Relaxed surfaces of YHfN2 (R-3m)

Miller indices refer to the conventional cell with roughly a = 3.3 Å, c = 16.5 Å. A slab's termination, or an adsorbate's site, needn't be the most stable one. Unless it was free, the lattice is the bulk crystal's, which may come from another functional.

A (10-14) slab (4 Hf, 8 N and 4 Y atoms), relaxed in RPBE:
16
Lattice="3.3306 0 0 0 6.7281 0 0 0 22.5508" pbc="T T F"
Y 1.665 1.764 7.738
N 0 3.595 7.699
N 0 6.7 7.772
Hf 1.665 5.144 7.895
N 1.665 5.21 9.972
Hf 0 0.102 10.135
N 1.665 1.649 10.085
Y 0 3.395 10.138
Hf 1.665 1.68 12.416
Y 1.665 5.115 12.413
N 0 0.132 12.466
N 0 3.3 12.579
Hf 0 3.366 14.655
Y 0 0.018 14.813
N 1.665 1.81 14.778
N 1.665 4.915 14.852

A (10-14) slab with CO added as an adsorbate (1 C, 8 Hf, 16 N, 1 O and 8 Y atoms), relaxed in RPBE with the first 16 atoms held:
34
Lattice="6.6613 0 0 0 6.7281 0 0 0 22.5508" pbc="T T F"
N 0 3.595 6.449
N 3.331 3.595 6.449
Y 1.665 1.764 6.488
Y 4.996 1.764 6.488
N 0 6.7 6.522
N 3.331 6.7 6.522
Hf 1.665 5.144 6.645
Hf 4.996 5.144 6.645
N 1.665 5.21 8.722
N 4.996 5.21 8.722
N 1.665 1.649 8.835
N 4.996 1.649 8.835
Hf 0 0.102 8.885
Hf 3.331 0.102 8.885
Y 0 3.395 8.888
Y 3.331 3.395 8.888
N 0 0.138 11.229
N 3.331 0.134 11.188
Hf 1.644 1.705 11.196
Hf 5.018 1.705 11.196
Y 1.648 5.097 11.181
Y 5.013 5.097 11.182
N 0 3.299 11.301
N 3.331 3.308 11.326
Hf 3.331 3.369 13.408
Y 3.331 0.014 13.546
N 1.691 1.795 13.49
N 4.97 1.794 13.49
Hf 0 3.381 13.508
Y 0 0.03 13.586
N 1.686 4.938 13.587
N 4.975 4.938 13.587
C 0.003 3.24 15.864
O 0.007 3.111 17.019

A (10-14) slab with CO added as an adsorbate (1 C, 8 Hf, 16 N, 1 O and 8 Y atoms), relaxed in RPBE with the first 16 atoms held:
34
Lattice="6.6613 0 0 0 6.7281 0 0 0 22.5508" pbc="T T F"
N 0 3.595 6.449
N 3.331 3.595 6.449
Y 1.665 1.764 6.488
Y 4.996 1.764 6.488
N 0 6.7 6.522
N 3.331 6.7 6.522
Hf 1.665 5.144 6.645
Hf 4.996 5.144 6.645
N 1.665 5.21 8.722
N 4.996 5.21 8.722
N 1.665 1.649 8.835
N 4.996 1.649 8.835
Hf 0 0.102 8.885
Hf 3.331 0.102 8.885
Y 0 3.395 8.888
Y 3.331 3.395 8.888
N 0 0.133 11.201
N 3.331 0.131 11.232
Hf 1.656 1.668 11.188
Hf 5.005 1.668 11.188
Y 1.657 5.124 11.177
Y 5.005 5.124 11.177
N 0 3.298 11.326
N 3.331 3.301 11.312
Hf 0 3.361 13.406
Hf 3.331 3.367 13.391
N 1.675 1.816 13.494
N 4.986 1.816 13.494
Y 3.331 0.014 13.595
N 1.674 4.899 13.583
N 4.987 4.899 13.583
Y 0 0.008 13.672
C 0 0.135 16.255
O 0 0.222 17.409
